Relaxed structures from a DFT study of interstitial O in amorphous In-Ga-Zn oxide (In:Ga:Zn = 4:1:1)

They can include metastable forms and reference structures, such as a clean host or a free molecule. Learned potentials proposed many of the starting structures, and made any amorphous part.

A periodic cell (Ga12In48O103Zn12, charge -2), relaxed in r2SCAN:
175
Lattice="13.1759 0 0 0 13.1759 0 0 0 13.1759" pbc="T T T"
O 1.463 6.65 0.051
In 7.948 10.388 0.075
In 10.676 12.569 0.131
O 4.01 11.391 0.271
O 2.416 1.484 0.429
O 0.842 9.316 0.472
In 7.51 7.211 0.639
O 6.227 8.891 0.551
O 4.999 0.824 0.739
O 9.04 5.837 0.733
O 11.823 1.258 0.88
O 1.303 12.316 0.865
O 11.958 4.749 0.959
O 12.065 7.363 1.069
O 8.89 8.856 1.093
In 10.912 9.067 1.095
O 6.522 11.533 1.148
O 8.02 1.274 1.212
O 11.726 11.046 1.25
O 0.966 3.383 1.423
O 4.308 3.423 1.437
Ga 0.368 10.879 1.444
O 9.152 11.881 1.402
O 3.692 6.394 1.611
O 3.248 9.269 1.595
In 3.224 12.913 1.552
In 6.119 2.272 1.765
In 2.008 7.711 1.848
In 5.104 10.101 1.91
Ga 2.586 2.739 1.973
In 12.246 2.963 2.218
Zn 7.454 12.762 2.256
Ga 12.26 6.057 2.417
Zn 9.092 2.062 2.599
In 8.825 5.124 2.661
O 7.08 6.418 2.671
O 7.501 3.413 2.849
O 10.265 3.51 2.875
In 4.388 5.109 2.997
O 3.026 1.242 3.119
O 0.7 6.836 3.101
O 0.894 10.651 3.198
In 9.905 11.371 3.238
O 4.085 11.669 3.163
O 10.94 9.546 3.287
O 10.596 6.333 3.368
O 2.612 3.944 3.506
O 6.386 0.758 3.556
O 12.674 4.616 3.732
O 5.707 8.977 3.734
O 9.537 0.591 3.78
O 12.43 1.752 3.886
O 7.959 11.507 4.013
Ga 6.957 7.575 4.055
Zn 2.606 10.768 4.157
In 1.441 5.466 4.484
In 10.263 8.023 4.539
O 8.325 8.704 4.524
O 11.442 11.998 4.503
Ga 11.19 0.625 4.629
O 5.232 4.104 4.573
Zn 10.8 4.562 4.57
In 12.617 10.268 4.586
O 3.672 6.305 4.749
In 4.719 13.052 4.663
In 2.659 2.339 4.913
In 7.14 3.463 4.911
O 8.812 4.863 4.902
O 2.519 8.996 4.898
Zn 4.247 8.198 4.95
In 7.939 0.152 5.188
O 12.226 8.313 5.338
In 6.913 10.218 5.301
In 12.891 2.686 5.735
O 1.149 1.115 5.769
O 4.336 1.601 5.846
O 6.637 6.858 5.767
O 3.207 11.82 5.832
O 1.467 3.819 5.926
O 6.222 12.235 5.998
O 7.826 1.974 6.11
O 11.185 1.567 6.234
O 11.755 4.486 6.327
In 4.851 5.277 6.345
O 5.203 9.417 6.333
O 1.099 6.449 6.362
O 0.421 10.663 6.419
O 9.992 7.167 6.554
In 1.5 8.586 6.603
O 9.236 12.687 6.725
In 8.316 5.746 6.771
In 12.208 6.824 6.773
O 6.7 4.353 6.933
In 1.63 12.718 6.933
O 10.37 10.033 7.2
O 7.85 9.681 7.284
Zn 3.938 10.581 7.276
Ga 4.109 2.033 7.65
Zn 1.763 4.876 7.559
In 6.243 8.105 7.634
O 4.616 6.811 7.694
Ga 9.361 8.536 7.71
Zn 12.194 10.084 7.703
O 3.781 3.879 7.764
Ga 9.007 11.263 7.851
Zn 6.033 12.751 7.872
In 10.49 0.729 8.001
In 7.52 2.748 8.037
O 9.264 4.29 8.033
Ga 11.108 4.35 8.047
O 0.014 8.336 8.13
O 2.787 9.141 8.242
O 2.867 0.873 8.271
O 5.786 1.478 8.388
O 8.007 7.129 8.442
O 11.83 5.947 8.6
O 12.473 0.745 8.678
O 1.423 11.778 8.743
O 4.615 11.679 8.757
O 7.494 11.876 8.957
O 1.271 3.747 9.125
O 8.953 1.568 9.177
O 2.084 6.185 9.157
O 10.176 12.003 9.244
O 11.341 3.171 9.412
In 3.718 7.523 9.449
O 9.837 8.602 9.536
O 5.561 8.777 9.555
In 1.289 9.763 9.638
O 12.434 10.49 9.649
Zn 6.051 10.706 9.685
In 0.141 6.643 9.822
In 0.097 2.312 9.893
O 7.297 3.588 10.044
In 3.114 4.327 9.966
In 12.978 12.459 10.038
In 2.999 12.712 9.951
In 9.387 3.64 10.21
Ga 8.765 7.242 10.228
Zn 5.832 1.561 10.355
In 8.711 12.873 10.505
O 4.473 5.829 10.583
O 1.279 0.698 10.808
O 4.671 3.101 10.797
O 9.575 5.715 10.79
In 10.734 10.05 10.751
O 0.827 8.219 10.962
O 2.323 10.932 11.025
O 4.381 0.432 11.22
In 6.153 4.6 11.448
O 7.106 0.624 11.537
O 7.825 7.929 11.621
O 6.41 10.702 11.595
O 12.524 5.97 11.702
O 3.718 8.224 11.734
In 5.813 8.51 11.68
O 12.93 2.755 11.943
O 9.4 11.209 11.877
O 12.252 12.636 11.946
O 9.686 0.866 12.056
O 2.627 4.303 12.118
O 11.455 8.801 12.218
O 9.611 3.416 12.307
Zn 11.127 2.231 12.473
In 5.594 12.449 12.547
Ga 8.146 1.927 12.638
In 4.004 2.272 12.57
In 10.609 5.493 12.641
Ga 13.116 7.818 12.619
In 3.629 6.211 12.683
O 5.892 6.212 12.739
In 2.725 9.897 12.748
In 0.533 0.786 12.878
O 6.651 3.068 12.877
In 0.642 4.592 12.889

A periodic cell (Ga12In48O103Zn12, charge -2), relaxed in HSE06:
175
Lattice="13.1759 0 0 0 13.1759 0 0 0 13.1759" pbc="T T T"
O 1.473 6.666 0.043
In 7.954 10.391 0.073
In 10.689 12.559 0.14
O 4.005 11.387 0.281
O 2.425 1.488 0.413
O 0.882 9.343 0.444
O 6.242 8.883 0.537
In 7.523 7.202 0.611
O 5.005 0.808 0.748
O 9.065 5.841 0.71
O 11.825 1.269 0.894
O 1.294 12.344 0.887
O 11.969 4.779 0.953
O 8.908 8.854 1.036
O 12.131 7.422 1.112
In 10.919 9.068 1.097
O 6.528 11.517 1.142
O 8.01 1.277 1.22
O 11.745 11.027 1.218
O 0.961 3.377 1.415
Ga 0.383 10.88 1.433
O 9.17 11.876 1.409
O 4.308 3.392 1.462
O 3.687 6.353 1.613
O 3.282 9.228 1.57
In 3.218 12.909 1.553
In 6.124 2.267 1.774
In 2.026 7.69 1.834
In 5.111 10.088 1.904
Ga 2.575 2.725 1.967
In 12.248 2.983 2.22
Zn 7.447 12.757 2.254
Ga 12.277 6.082 2.418
Zn 9.087 2.073 2.608
In 8.847 5.137 2.639
O 7.161 6.464 2.659
O 7.505 3.425 2.843
O 10.266 3.527 2.853
In 4.339 5.08 3.017
O 2.971 1.228 3.106
O 0.745 6.822 3.104
O 0.89 10.635 3.192
O 4.08 11.67 3.161
O 10.924 9.561 3.286
In 9.882 11.365 3.253
O 10.602 6.354 3.36
O 2.591 3.918 3.523
O 6.37 0.75 3.551
O 12.67 4.643 3.713
O 5.719 8.981 3.733
O 9.521 0.609 3.798
O 12.4 1.794 3.91
Ga 6.984 7.595 4.049
O 7.954 11.518 4.025
Zn 2.6 10.765 4.164
In 1.421 5.447 4.498
In 10.266 8.029 4.531
O 8.341 8.73 4.532
O 11.435 12.005 4.47
Ga 11.182 0.628 4.625
O 5.264 4.138 4.568
Zn 10.81 4.576 4.559
In 12.611 10.28 4.575
In 4.721 13.041 4.665
O 3.666 6.287 4.764
In 2.596 2.296 4.9
In 7.162 3.5 4.902
O 8.821 4.881 4.894
O 2.547 9.008 4.942
Zn 4.261 8.183 4.953
In 7.925 0.168 5.19
O 12.212 8.332 5.33
In 6.922 10.222 5.311
O 1.113 1.089 5.792
O 4.281 1.588 5.822
In 12.865 2.662 5.78
O 6.661 6.879 5.759
O 3.209 11.818 5.836
O 1.435 3.795 5.925
O 6.218 12.242 5.994
O 7.789 1.992 6.098
O 11.185 1.523 6.252
O 11.743 4.462 6.33
In 4.854 5.271 6.346
O 5.229 9.416 6.337
O 1.085 6.448 6.361
O 0.414 10.669 6.402
O 10.001 7.185 6.555
In 1.503 8.587 6.611
O 9.203 12.693 6.729
In 8.324 5.761 6.759
In 12.214 6.861 6.777
O 6.712 4.375 6.924
In 1.652 12.704 6.939
O 10.368 10.049 7.238
O 7.855 9.688 7.287
Zn 3.946 10.563 7.276
Ga 4.098 2.031 7.628
Zn 1.764 4.847 7.565
In 6.251 8.102 7.632
O 3.779 3.876 7.747
O 4.633 6.809 7.685
Ga 9.363 8.548 7.715
Zn 12.202 10.107 7.708
Ga 8.996 11.274 7.858
Zn 6.027 12.751 7.877
In 10.463 0.722 8.01
In 7.508 2.766 8.027
O 9.261 4.313 8.027
Ga 11.101 4.379 8.051
O 0.017 8.36 8.119
O 2.884 0.85 8.263
O 2.777 9.128 8.255
O 5.778 1.492 8.375
O 8.014 7.138 8.429
O 11.869 5.959 8.582
O 12.421 0.774 8.736
O 4.609 11.675 8.755
O 1.398 11.787 8.75
O 7.488 11.878 8.969
O 1.301 3.708 9.136
O 8.943 1.594 9.168
O 2.08 6.174 9.168
O 10.157 12.038 9.236
O 11.341 3.223 9.427
In 3.727 7.5 9.435
O 9.827 8.597 9.547
O 5.56 8.767 9.549
In 1.287 9.774 9.644
O 12.424 10.508 9.673
Zn 6.041 10.704 9.687
In 0.149 6.643 9.835
In 0.077 2.328 9.913
O 7.287 3.609 10.034
In 3.105 4.325 9.993
In 12.961 12.476 10.049
In 2.987 12.712 9.954
In 9.375 3.637 10.194
Ga 8.764 7.222 10.215
Zn 5.816 1.553 10.347
In 8.71 12.865 10.515
O 4.474 5.816 10.575
O 1.269 0.694 10.807
O 4.652 3.091 10.823
O 9.59 5.705 10.772
In 10.742 10.013 10.767
O 0.812 8.228 10.948
O 2.357 10.915 11.012
O 4.382 0.412 11.221
In 6.141 4.582 11.449
O 7.102 0.611 11.529
O 7.796 7.878 11.596
O 6.407 10.698 11.601
O 12.531 5.967 11.706
O 3.739 8.209 11.733
In 5.818 8.515 11.672
O 9.409 11.19 11.867
O 12.927 2.758 11.951
O 12.246 12.681 11.953
O 9.669 0.84 12.076
O 2.619 4.339 12.124
O 11.467 8.786 12.229
O 9.61 3.395 12.28
Zn 11.122 2.204 12.475
Ga 8.133 1.903 12.639
In 4.034 2.243 12.588
In 10.612 5.449 12.614
Ga 13.134 7.833 12.628
In 5.585 12.435 12.552
In 3.646 6.207 12.686
O 5.893 6.173 12.747
In 2.754 9.881 12.734
In 0.537 0.8 12.882
O 6.637 3.043 12.87
In 0.647 4.605 12.897
